Tetragonal KNaZrCl6 from first principles

This crystal was derived from K2ZrCl6 (I4/m; itself a constructed crystal) by replacing 50% of the K by Na in an ordered pattern.

How was it computed?
r2SCAN: meta-GGA DFT (our DFT code), gave the structure
G0W0@PBE: many-body GW (VASP), at the r2SCAN geometry

Computing times, on virtual CPUs of a shared AMD EPYC server
Method | k-points | One run
r2SCAN (our DFT code) | 5×5×5 | 52 s on 1 CPU
r2SCAN+D3(BJ)-ATM (our DFT code) | 5×5×5 | 31 s on 1 CPU
MS-PBEl (VASP) | 5×5×5 | not given
HSE06 (our DFT code) | 3×3×3 | 41 s on 1 CPU
PBE0 (our DFT code) | 3×3×3 | 55 s on 1 CPU
G0W0@PBE (VASP) | 3×3×3 | not given
evGW@r2SCAN (VASP) | 2×2×2 | not given
G0W0+BSE (VASP) | 4×4×4 | not given
One run is the wall time to compute the 9-atom cell from scratch, at fixed geometry with those k-points, plus any analysis of its bands, orbitals and charges, which differs between methods. The time of a method with +BSE in its name includes its semilocal bands and screening, but not the run whose gap it borrows.

A machine-learned potential finds that this structure, once disturbed, distorts and gains at least 13 meV per atom. The G0W0@PBE gap is rough, as its basis and k-mesh aren't fully converged.

What does the calculation predict?
Band gap (eV): r2SCAN gives 4.02, G0W0@PBE gives 6.25
Formation energy (eV/atom): r2SCAN gives −2.162
Volume per atom (Å³): r2SCAN gives 27.43
Mean electronic permittivity: r2SCAN gives 2.85

In r2SCAN the gap is nearly direct; the valence edge is mainly Cl p; the conduction edge is mainly Zr d. evGW@r2SCAN tends to overestimate gaps. The self-consistent evGW@r2SCAN in the program VASP gives a band gap of 7.45 eV. MS-PBEl in the program VASP disagrees on the volume per atom, giving 31.96 Å³. Local-orbital LDA in the program SIESTA disagrees on the volume per atom, giving 23.91 Å³. Excitons were added by the Bethe-Salpeter equation (G0W0+BSE, in VASP), on PBEsol bands moved rigidly to the gap of G0W0@PBE. In tests, such excitons' binding energies lay up to 35% above those of published calculations. The ions are held still. In a polar crystal their screening weakens the real binding, at times severalfold if it is well under 1 eV. The equation's k-mesh and limited bands can put its refractive index 5% off, or 10% near the absorption edge. Too narrow a borrowed gap puts the excitons too low by as much, and an index too high. In G0W0+BSE, the lowest direct exciton's binding energy is 1.81 eV, the lowest bright exciton's energy is 4.82 eV and the mean refractive index at 589 nm is 1.81. The binding energy counts from the smallest direct gap, and that exciton is dark or weak.

What is known of its stability?
At 0 K, r2SCAN finds it unstable, with imaginary vibration at the zone centre (down to 53i cm⁻¹).

Where are the atoms?
The crystal is tetragonal (I-4). Its primitive cell in extended XYZ format, in Å:
9
Lattice="-3.5091 3.5091 5.0119 3.5091 -3.5091 5.0119 3.5091 3.5091 -5.0119" pbc="T T T"
Cl 0 0 2.469
Cl 0 0 7.555
Cl 1.195 2.162 0.149
Cl 2.314 1.347 5.161
Cl 4.856 1.195 -0.149
Cl -1.347 2.314 4.863
Na 0 3.509 2.506
K 3.509 0 2.506
Zr 0 0 0